Relaxed structures: Fm-3m Al(100) on P-3m1 La2O3(0001)

5 cells of Al(100) on 3 of La2O3(0001), with [001] along [11-20]; the film is strained by +2.5% and −1.4% in the plane and −0.4% along its normal. The learned potential PET-MAD placed the film on the substrate, for up to three pairs of terminations. DFT then relaxed up to 6 Å on each side of the interface, with the rest of the substrate held and the rest of the film rigid, and the same atoms of each slab alone.

The interface (Al30La18O27), relaxed in r2SCAN+rVV10:
75
Lattice="3.9241 0 0 -1.9621 10.1951 0 0 0 43.2" pbc="T T F"
O -0.001 2.262 7.185
O 1.961 5.66 7.185
O -0.001 9.059 7.185
La 1.959 1.127 7.813
La -0.003 4.525 7.813
La 1.959 7.924 7.813
O 0.003 0.007 9.348
O 1.965 3.405 9.348
O 0.003 6.803 9.348
La -0.003 2.263 10.843
La 1.959 5.662 10.843
La -0.003 9.06 10.843
O 1.964 1.134 11.516
O 0.002 4.532 11.516
O 1.964 7.931 11.516
O 0 2.266 13.282
O 1.962 5.664 13.282
O 0 9.062 13.282
La 1.962 1.133 13.94
La 0 4.531 13.94
La 1.962 7.929 13.94
O 0 0 15.431
O 1.962 3.398 15.431
O 0 6.797 15.431
La 0 2.266 16.921
La 1.962 5.664 16.921
La 0 9.062 16.921
O 1.962 1.133 17.579
O 0 4.531 17.579
O 1.962 7.929 17.579
O 1.962 5.664 19.328
O 0.001 9.085 19.331
O -0.001 2.229 19.56
La 0.002 4.559 20.013
La 1.962 7.946 19.998
La 1.96 1.061 20.155
O 1.953 3.841 21.642
O 0.004 6.836 21.608
O 1.967 9.72 21.592
O 1.967 1.294 22.705
La 1.963 5.8 22.94
La 0.004 2.5 23.141
La 0.004 9.185 23.089
O 0.003 4.904 24.014
O 1.966 7.873 24.058
Al 0.005 5.09 25.81
Al 1.97 7.583 25.837
Al 0.007 1.078 26.08
Al 1.964 3.023 26.059
Al 0.004 9.458 26.317
Al 1.968 5.277 27.754
Al 0.002 7.227 27.868
Al 0.016 3.239 27.998
Al 1.966 1.22 28.144
Al 1.961 9.314 28.136
Al 0.004 5.27 29.946
Al 1.976 3.28 30.033
Al 1.959 7.256 29.983
Al 0.008 1.2 30.073
Al -0.002 9.297 30.071
Al 1.968 1.186 32.046
Al 0.006 3.225 32.046
Al 1.968 5.264 32.046
Al 0.006 7.303 32.046
Al 1.968 9.342 32.046
Al 0.007 1.186 34.05
Al 1.969 3.225 34.05
Al 0.007 5.264 34.05
Al 1.969 7.303 34.05
Al 0.007 9.342 34.05
Al 1.97 1.186 36.073
Al 0.008 3.225 36.073
Al 1.97 5.264 36.073
Al 0.008 7.303 36.073
Al 1.97 9.342 36.073

The strained slab of Fm-3m Al(100) alone (Al30), relaxed in r2SCAN+rVV10:
30
Lattice="3.9241 0 0 -1.9621 10.1951 0 0 0 24" pbc="T T F"
Al 0.009 1.193 6.984
Al 1.971 3.232 6.984
Al 0.009 5.271 6.984
Al 1.971 7.31 6.984
Al 0.009 9.35 6.984
Al 1.971 1.193 8.971
Al 0.009 3.232 8.971
Al 1.971 5.271 8.971
Al 0.009 7.31 8.971
Al 1.971 9.349 8.971
Al 0.008 1.193 10.987
Al 1.97 3.232 10.987
Al 0.008 5.271 10.987
Al 1.97 7.31 10.987
Al 0.008 9.349 10.987
Al 1.97 1.193 13.007
Al 0.008 3.232 13.007
Al 1.97 5.271 13.007
Al 0.008 7.31 13.007
Al 1.97 9.349 13.007
Al 0.009 1.192 15.01
Al 1.971 3.231 15.01
Al 0.009 5.271 15.01
Al 1.971 7.31 15.01
Al 0.009 9.348 15.01
Al 1.971 1.192 17.034
Al 0.009 3.231 17.034
Al 1.971 5.27 17.034
Al 0.009 7.309 17.034
Al 1.971 9.348 17.034
